Relaxed structures from a DFT study of tBuCOOH adsorbed on bare α-MoO3(010)

They can include metastable forms and reference structures, such as a clean host or a free molecule. Learned potentials proposed many of the starting structures, and made any amorphous part.

A slab (C5H10Mo18O56), relaxed in r2SCAN+rVV10 with the first 27 atoms held:
89
Lattice="11.0355 0 0 0 11.7096 0 0 0 27" pbc="T T F"
O 2.753 3.767 5
O 6.432 3.767 5
O 10.111 3.767 5
O 2.753 7.671 5
O 6.432 7.671 5
O 10.111 7.671 5
O 2.753 11.574 5
O 6.432 11.574 5
O 10.111 11.574 5
Mo 2.754 3.602 6.657
Mo 6.432 3.602 6.657
Mo 10.111 3.602 6.657
Mo 2.754 7.505 6.657
Mo 6.432 7.505 6.657
Mo 10.111 7.505 6.657
Mo 2.754 11.409 6.657
Mo 6.432 11.409 6.657
Mo 10.111 11.409 6.657
O 2.754 1.868 6.876
O 6.432 1.868 6.876
O 10.111 1.868 6.876
O 2.754 5.771 6.876
O 6.432 5.771 6.876
O 10.111 5.771 6.876
O 2.754 9.674 6.876
O 6.432 9.674 6.876
O 10.111 9.674 6.876
O 0.914 3.903 7.193
O 4.593 3.9 7.187
O 8.272 3.9 7.192
O 0.919 7.804 7.2
O 4.589 7.809 7.204
O 8.274 7.803 7.182
O 0.918 11.704 7.207
O 4.588 11.698 7.196
O 8.271 11.707 7.188
O 6.434 -0.001 9.028
O 2.75 3.893 9.019
O 6.435 3.889 9.026
O 10.111 3.898 9.026
O 6.441 7.803 8.989
O 10.109 7.799 9.017
O 10.106 11.707 9.001
O 2.755 7.811 9.067
O 2.749 11.696 9.088
O 0.918 2.022 9.308
O 4.584 2.023 9.304
O 8.276 2.027 9.344
O 0.917 5.931 9.347
O 4.593 5.914 9.301
O 8.27 5.928 9.335
O 8.274 9.836 9.331
O 0.894 9.838 9.374
O 4.618 9.838 9.42
Mo 8.272 8.1 9.55
Mo 0.902 0.295 9.559
Mo 4.599 0.296 9.597
Mo 8.27 0.292 9.558
Mo 0.915 4.196 9.555
Mo 4.592 4.187 9.551
Mo 8.271 4.195 9.563
Mo 0.911 8.103 9.584
Mo 4.606 8.094 9.563
O 8.288 0.119 11.217
O 0.781 0.184 11.227
O 0.92 4.011 11.212
O 4.586 4.038 11.212
O 8.272 4.035 11.222
O 4.726 7.813 11.199
O 0.834 7.908 11.236
O 8.256 7.936 11.209
O 4.678 0.232 11.257
O 2.869 9.861 11.956
H 1.035 10.883 12.811
H 5.246 9.348 12.941
C 2.628 9.963 13.144
H 3.557 7.453 13.308
O 1.511 10.547 13.591
C 4.972 9.739 13.918
H 5.146 10.817 13.918
C 3.291 7.896 14.267
C 3.513 9.419 14.254
H 2.25 7.654 14.491
H 5.622 9.287 14.67
H 3.919 7.45 15.041
C 3.151 10.004 15.619
H 3.251 11.09 15.625
H 2.13 9.756 15.906
H 3.829 9.595 16.371

A slab (C5H10Mo18O56), relaxed in r2SCAN+rVV10 with the first 27 atoms held:
89
Lattice="11.0355 0 0 0 11.7096 0 0 0 27" pbc="T T F"
O 2.753 3.767 5
O 6.432 3.767 5
O 10.111 3.767 5
O 2.753 7.671 5
O 6.432 7.671 5
O 10.111 7.671 5
O 2.753 11.574 5
O 6.432 11.574 5
O 10.111 11.574 5
Mo 2.754 3.602 6.657
Mo 6.432 3.602 6.657
Mo 10.111 3.602 6.657
Mo 2.754 7.505 6.657
Mo 6.432 7.505 6.657
Mo 10.111 7.505 6.657
Mo 2.754 11.409 6.657
Mo 6.432 11.409 6.657
Mo 10.111 11.409 6.657
O 2.754 1.868 6.876
O 6.432 1.868 6.876
O 10.111 1.868 6.876
O 2.754 5.771 6.876
O 6.432 5.771 6.876
O 10.111 5.771 6.876
O 2.754 9.674 6.876
O 6.432 9.674 6.876
O 10.111 9.674 6.876
O 0.921 0 7.203
O 4.587 0.002 7.204
O 0.917 3.896 7.207
O 4.589 3.893 7.196
O 8.271 3.9 7.189
O 0.914 7.805 7.192
O 4.593 7.801 7.189
O 8.272 7.802 7.192
O 8.273 11.708 7.177
O 6.433 3.902 9.033
O 10.108 3.902 9.007
O 2.752 7.797 9.02
O 6.434 7.791 9.029
O 10.111 7.799 9.025
O 6.444 11.707 8.979
O 10.105 11.703 9.001
O 2.754 0.001 9.087
O 2.747 3.887 9.078
O 8.275 2.031 9.332
O 0.919 5.926 9.301
O 4.583 5.922 9.327
O 8.275 5.93 9.344
O 0.915 9.831 9.338
O 4.594 9.819 9.308
O 8.269 9.83 9.332
O 0.892 2.031 9.385
O 4.614 2.031 9.403
Mo 8.272 0.295 9.545
Mo 0.904 0.293 9.582
Mo 4.61 0.288 9.565
Mo 0.904 4.201 9.558
Mo 4.595 4.191 9.6
Mo 8.269 4.194 9.561
Mo 0.915 8.099 9.553
Mo 4.592 8.092 9.556
Mo 8.271 8.098 9.563
O 4.775 0.028 11.199
O 0.779 0.081 11.229
O 8.26 0.124 11.203
O 8.289 4.026 11.219
O 0.807 4.102 11.228
O 0.92 7.918 11.211
O 4.583 7.946 11.217
O 8.274 7.94 11.222
O 4.654 4.096 11.259
O 2.797 1.919 11.994
H 1.061 3.15 12.782
H 3.229 11.061 12.898
C 2.406 1.901 13.146
H 4.983 1.173 13.31
O 1.367 2.637 13.553
H 1.726 11.054 13.837
C 2.792 11.29 13.869
C 3.023 1.052 14.247
C 4.525 1.359 14.279
H 4.705 2.4 14.555
H 3.262 10.65 14.618
H 5.008 0.721 15.022
H 1.335 1.108 15.624
C 2.402 1.332 15.614
H 2.531 2.375 15.906
H 2.891 0.705 16.361

A slab (C5H10Mo18O56), relaxed in r2SCAN+rVV10 with the first 27 atoms held:
89
Lattice="11.0355 0 0 0 11.7096 0 0 0 27" pbc="T T F"
O 2.753 3.767 5
O 6.432 3.767 5
O 10.111 3.767 5
O 2.753 7.671 5
O 6.432 7.671 5
O 10.111 7.671 5
O 2.753 11.574 5
O 6.432 11.574 5
O 10.111 11.574 5
Mo 2.754 3.602 6.657
Mo 6.432 3.602 6.657
Mo 10.111 3.602 6.657
Mo 2.754 7.505 6.657
Mo 6.432 7.505 6.657
Mo 10.111 7.505 6.657
Mo 2.754 11.409 6.657
Mo 6.432 11.409 6.657
Mo 10.111 11.409 6.657
O 2.754 1.868 6.876
O 6.432 1.868 6.876
O 10.111 1.868 6.876
O 2.754 5.771 6.876
O 6.432 5.771 6.876
O 10.111 5.771 6.876
O 2.754 9.674 6.876
O 6.432 9.674 6.876
O 10.111 9.674 6.876
O 0.91 0.001 7.209
O 8.277 0 7.203
O 0.912 3.894 7.201
O 4.591 3.901 7.189
O 8.275 3.892 7.193
O 0.916 7.802 7.191
O 4.593 7.803 7.193
O 8.271 7.808 7.187
O 4.594 11.707 7.182
O 2.753 3.899 9.025
O 6.425 3.9 9.009
O 2.755 7.797 9.029
O 6.429 7.799 9.025
O 10.114 7.799 9.02
O 2.76 11.703 8.992
O 6.428 11.704 9.011
O 10.115 0.001 9.074
O 10.11 3.888 9.08
O 4.591 2.026 9.331
O 0.909 5.929 9.334
O 4.592 5.932 9.346
O 8.279 5.933 9.271
O 0.916 9.826 9.318
O 4.591 9.832 9.334
O 8.273 9.824 9.334
O 0.935 2.02 9.386
O 8.251 2.031 9.408
Mo 4.595 0.292 9.55
Mo 0.928 0.285 9.559
Mo 8.264 0.292 9.586
Mo 0.916 4.198 9.588
Mo 4.59 4.196 9.559
Mo 8.259 4.209 9.569
Mo 0.914 8.095 9.558
Mo 4.593 8.098 9.564
Mo 8.273 8.091 9.552
O 1.057 0.052 11.214
O 4.581 0.127 11.209
O 8.168 0.054 11.23
O 4.601 4.021 11.217
O 0.985 4.075 11.247
O 8.154 4.157 11.228
O 0.908 7.943 11.219
O 4.596 7.941 11.223
O 8.277 7.909 11.209
O 10.022 2.046 11.958
H 0.82 1.014 12.811
H 7.661 2.587 12.954
C 10.273 1.955 13.144
H 9.371 4.476 13.293
O 0.353 1.365 13.59
C 7.937 2.206 13.934
H 7.755 1.13 13.951
C 9.402 2.518 14.256
C 9.638 4.039 14.254
H 10.682 4.274 14.47
H 7.296 2.673 14.684
H 9.018 4.497 15.027
H 9.655 0.86 15.645
C 9.77 1.944 15.624
H 10.797 2.182 15.898
H 9.106 2.372 16.378

A slab (C5H10Mo18O56), relaxed in r2SCAN+rVV10 with the first 27 atoms held:
89
Lattice="11.0355 0 0 0 11.7096 0 0 0 27" pbc="T T F"
O 2.753 3.767 5
O 6.432 3.767 5
O 10.111 3.767 5
O 2.753 7.671 5
O 6.432 7.671 5
O 10.111 7.671 5
O 2.753 11.574 5
O 6.432 11.574 5
O 10.111 11.574 5
Mo 2.754 3.602 6.657
Mo 6.432 3.602 6.657
Mo 10.111 3.602 6.657
Mo 2.754 7.505 6.657
Mo 6.432 7.505 6.657
Mo 10.111 7.505 6.657
Mo 2.754 11.409 6.657
Mo 6.432 11.409 6.657
Mo 10.111 11.409 6.657
O 2.754 1.868 6.876
O 6.432 1.868 6.876
O 10.111 1.868 6.876
O 2.754 5.771 6.876
O 6.432 5.771 6.876
O 10.111 5.771 6.876
O 2.754 9.674 6.876
O 6.432 9.674 6.876
O 10.111 9.674 6.876
O 0.92 -0.001 7.203
O 4.588 0.002 7.209
O 0.918 3.892 7.193
O 4.59 3.894 7.2
O 8.27 3.901 7.189
O 0.914 7.809 7.188
O 4.594 7.803 7.19
O 8.271 7.803 7.192
O 8.272 11.706 7.182
O 6.432 3.9 9.024
O 10.104 3.9 9.009
O 2.756 7.8 9.02
O 6.434 7.797 9.029
O 10.108 7.8 9.025
O 6.439 11.703 8.99
O 10.108 11.705 9.013
O 2.758 0.001 9.075
O 2.755 3.889 9.08
O 8.27 2.027 9.33
O 0.922 5.934 9.272
O 4.588 5.93 9.331
O 8.271 5.932 9.345
O 0.917 9.826 9.337
O 4.595 9.826 9.316
O 8.27 9.833 9.334
O 0.895 2.033 9.405
O 4.614 2.02 9.388
Mo 8.274 0.293 9.55
Mo 0.908 0.294 9.588
Mo 4.607 0.286 9.558
Mo 0.903 4.209 9.569
Mo 4.596 4.199 9.587
Mo 8.27 4.196 9.558
Mo 0.915 8.092 9.552
Mo 4.593 8.095 9.557
Mo 8.272 8.099 9.563
O 4.739 0.049 11.212
O 0.815 0.063 11.232
O 8.257 0.128 11.209
O 8.279 4.021 11.216
O 4.668 4.08 11.246
O 0.798 4.156 11.227
O 0.92 7.908 11.21
O 4.587 7.944 11.218
O 8.274 7.941 11.222
O 2.693 2.057 11.961
H 4.543 1.034 12.793
H 0.367 2.648 13
C 2.976 1.995 13.142
H 2.102 4.528 13.252
O 4.099 1.409 13.574
H 0.474 1.215 14.029
C 0.665 2.289 13.983
C 2.391 4.112 14.216
C 2.139 2.594 14.261
H 3.443 4.34 14.396
H 0.047 2.779 14.737
H 1.797 4.596 14.994
C 2.534 2.047 15.633
H 2.419 0.964 15.676
H 3.567 2.288 15.881
H 1.885 2.49 16.391

A slab (C5H10Mo18O56), relaxed in r2SCAN+rVV10 with the first 27 atoms held:
89
Lattice="11.0355 0 0 0 11.7096 0 0 0 27" pbc="T T F"
O 2.753 3.767 5
O 6.432 3.767 5
O 10.111 3.767 5
O 2.753 7.671 5
O 6.432 7.671 5
O 10.111 7.671 5
O 2.753 11.574 5
O 6.432 11.574 5
O 10.111 11.574 5
Mo 2.754 3.602 6.657
Mo 6.432 3.602 6.657
Mo 10.111 3.602 6.657
Mo 2.754 7.505 6.657
Mo 6.432 7.505 6.657
Mo 10.111 7.505 6.657
Mo 2.754 11.409 6.657
Mo 6.432 11.409 6.657
Mo 10.111 11.409 6.657
O 2.754 1.868 6.876
O 6.432 1.868 6.876
O 10.111 1.868 6.876
O 2.754 5.771 6.876
O 6.432 5.771 6.876
O 10.111 5.771 6.876
O 2.754 9.674 6.876
O 6.432 9.674 6.876
O 10.111 9.674 6.876
O 0.918 3.901 7.196
O 4.591 3.902 7.196
O 8.272 3.901 7.185
O 0.915 7.802 7.191
O 4.594 7.803 7.203
O 8.27 7.802 7.194
O 0.915 11.706 7.193
O 4.593 11.704 7.193
O 8.271 11.706 7.193
O 6.439 3.899 9.007
O 10.109 3.9 9.012
O 2.754 7.801 9.022
O 6.427 7.8 9.042
O 10.112 7.802 9.035
O 2.755 11.702 9.029
O 6.431 11.701 9.031
O 10.111 11.701 9.032
O 2.754 3.896 9.051
O 0.913 2.025 9.339
O 4.595 2.025 9.324
O 8.272 2.025 9.336
O 0.917 5.933 9.348
O 8.271 5.934 9.345
O 0.916 9.833 9.341
O 8.27 9.831 9.342
O 4.59 5.928 9.359
O 4.594 9.83 9.352
Mo 0.915 0.291 9.567
Mo 4.593 0.294 9.564
Mo 8.272 0.291 9.566
Mo 0.911 4.197 9.565
Mo 4.604 4.189 9.56
Mo 8.274 4.196 9.56
Mo 0.914 8.098 9.57
Mo 4.588 8.096 9.563
Mo 8.271 8.096 9.573
O 0.92 0.133 11.226
O 4.589 0.145 11.224
O 8.271 0.132 11.224
O 0.85 4.022 11.22
O 4.669 3.996 11.21
O 8.277 4.023 11.215
O 0.927 7.943 11.228
O 4.546 7.925 11.227
O 8.278 7.942 11.23
H 3.59 6.516 12.41
H 2.555 3.009 12.692
O 3.006 5.84 12.794
H 4.075 2.55 13.485
C 3.045 2.866 13.656
H 1.004 4.692 13.792
C 3.751 5.23 13.753
O 4.901 5.535 13.941
H 2.522 2.067 14.187
C 2.991 4.148 14.505
C 1.534 4.558 14.733
H 1.028 3.779 15.307
H 1.47 5.489 15.298
H 4.734 3.617 15.687
C 3.694 3.902 15.839
H 3.183 3.102 16.376
H 3.68 4.799 16.46
